Relaxed structures: Tl(0001) on Ta-ended TaN(10−12) (tungsten carbide structure)

The metal film is strained to fit the substrate, and the learned potential PET-MAD placed it. DFT then relaxed the substrate's upper half and the film's two nearest planes, with the rest of the film rigid.

The strained film alone (40 Tl atoms), relaxed in r2SCAN+rVV10:
40
Lattice="2.6294 5.2366 0 -15.6434 7.8549 0 0 0 29.9901" pbc="T T F"
Tl -0.014 1.335 16.105
Tl -3.139 2.904 16.102
Tl -6.283 4.475 16.089
Tl -0.272 4.734 16.091
Tl -9.401 6.049 16.144
Tl -3.392 6.308 16.136
Tl -12.531 7.608 16.082
Tl -6.513 7.871 16.084
Tl -9.652 9.452 16.09
Tl -12.772 11.018 16.13
Tl -5.046 3.055 18.836
Tl -14.407 7.748 18.841
Tl -8.411 8.021 18.826
Tl -1.905 1.475 18.887
Tl 0.958 3.313 18.859
Tl -8.149 4.621 18.884
Tl -2.138 4.876 18.869
Tl -11.304 6.196 18.882
Tl -5.289 6.461 18.887
Tl -11.537 9.586 18.889
Tl -0.865 3.546 21.601
Tl -3.994 5.117 21.601
Tl 2.014 5.379 21.601
Tl -7.123 6.688 21.601
Tl -1.115 6.95 21.601
Tl -10.251 8.259 21.601
Tl -4.244 8.521 21.601
Tl -13.38 9.83 21.601
Tl -7.372 10.092 21.601
Tl -10.501 11.662 21.601
Tl 0.261 1.888 24.359
Tl -2.868 3.459 24.359
Tl -5.997 5.03 24.359
Tl 0.011 5.291 24.359
Tl -9.125 6.601 24.359
Tl -3.117 6.862 24.359
Tl -12.254 8.172 24.359
Tl -6.246 8.433 24.359
Tl -9.375 10.004 24.359
Tl -12.504 11.575 24.359

The substrate's slab alone (42 N and 42 Ta atoms), relaxed in r2SCAN+rVV10:
84
Lattice="2.6294 5.2366 0 -15.6434 7.8549 0 0 0 29.9901" pbc="T T F"
N 0.167 1.555 5.5
N -5.048 4.174 5.5
N 1.482 4.174 5.5
N -10.262 6.792 5.5
N -3.733 6.792 5.5
N -8.947 9.41 5.5
Ta -1.351 0.678 6.269
Ta -6.566 3.297 6.269
Ta -0.037 3.297 6.269
Ta -11.78 5.915 6.269
Ta -5.251 5.915 6.269
Ta -10.466 8.533 6.269
N -3.222 1.618 6.782
N -8.437 4.236 6.782
N -1.907 4.236 6.782
N -13.651 6.854 6.782
N -7.122 6.854 6.782
N -12.336 9.473 6.782
Ta -3.826 3.561 7.394
Ta -9.041 6.179 7.394
Ta -2.512 6.179 7.394
Ta -14.255 8.797 7.394
Ta -7.726 8.797 7.394
Ta -12.941 11.415 7.394
N -0.613 1.947 8.01
N -5.828 4.566 8.01
N 0.702 4.566 8.01
N -11.042 7.184 8.01
N -4.513 7.184 8.01
N -9.727 9.802 8.01
Ta -2.552 1.282 8.775
Ta -7.767 3.9 8.775
Ta -1.238 3.9 8.775
Ta -12.981 6.518 8.775
Ta -6.452 6.518 8.775
Ta -11.667 9.137 8.775
N -4.491 2.255 9.154
N -9.705 4.873 9.154
N -3.176 4.873 9.154
N -14.92 7.491 9.154
N -8.39 7.491 9.154
N -13.605 10.11 9.154
Ta 0.096 1.591 9.999
Ta -5.119 4.209 9.999
Ta 1.411 4.209 9.999
Ta -10.333 6.828 9.999
Ta -3.804 6.828 9.999
Ta -9.018 9.446 9.999
N -1.848 2.567 10.457
N -7.063 5.186 10.457
N -0.533 5.186 10.457
N -12.277 7.804 10.457
N -5.748 7.804 10.457
N -10.962 10.422 10.457
Ta -3.796 1.906 11.258
Ta -9.011 4.525 11.258
Ta -2.482 4.525 11.258
Ta -14.225 7.143 11.258
Ta -7.696 7.143 11.258
Ta -12.911 9.761 11.258
N -0.528 0.265 11.677
N -5.743 2.883 11.677
N 0.786 2.883 11.677
N -10.957 5.501 11.677
N -4.428 5.501 11.677
N -9.643 8.12 11.677
Ta -1.173 2.228 12.566
Ta -6.387 4.846 12.566
Ta 0.142 4.846 12.566
Ta -11.602 7.465 12.566
Ta -5.072 7.465 12.566
Ta -10.287 10.083 12.566
N -3.141 3.217 12.856
N -8.355 5.835 12.856
N -1.826 5.835 12.856
N -13.57 8.453 12.856
N -7.041 8.453 12.856
N -12.255 11.072 12.856
Ta -3.792 5.181 13.656
Ta -9.007 7.799 13.656
Ta -2.478 7.799 13.656
Ta -14.222 10.417 13.656
Ta -7.692 10.417 13.656
Ta -12.907 13.036 13.656

The strained film alone (40 Tl atoms), relaxed in r2SCAN+rVV10:
40
Lattice="2.6294 5.2366 0 -15.6434 7.8549 0 0 0 29.9901" pbc="T T F"
Tl -1.015 3.723 15.94
Tl -4.144 5.294 15.94
Tl 1.864 5.556 15.94
Tl -7.273 6.865 15.94
Tl -1.265 7.127 15.94
Tl -10.401 8.436 15.94
Tl -4.394 8.698 15.94
Tl -13.53 10.007 15.94
Tl -7.522 10.269 15.94
Tl -10.651 11.839 15.94
Tl 0.214 2.269 18.749
Tl -2.915 3.84 18.749
Tl -6.044 5.411 18.749
Tl -0.036 5.672 18.749
Tl -9.172 6.982 18.749
Tl -3.165 7.243 18.749
Tl -12.301 8.553 18.749
Tl -6.293 8.814 18.749
Tl -9.422 10.385 18.749
Tl -12.551 11.956 18.749
Tl -0.728 0.391 21.456
Tl -3.857 1.962 21.456
Tl -6.985 3.533 21.456
Tl -0.977 3.795 21.456
Tl -10.114 5.104 21.456
Tl -4.106 5.366 21.456
Tl -13.243 6.675 21.456
Tl -7.235 6.937 21.456
Tl -10.364 8.508 21.456
Tl -13.492 10.079 21.456
Tl 0.149 2.137 24.215
Tl -2.98 3.708 24.215
Tl -6.109 5.279 24.215
Tl -0.101 5.541 24.215
Tl -9.237 6.85 24.215
Tl -3.23 7.112 24.215
Tl -12.366 8.421 24.215
Tl -6.358 8.683 24.215
Tl -9.487 10.254 24.215
Tl -12.616 11.825 24.215
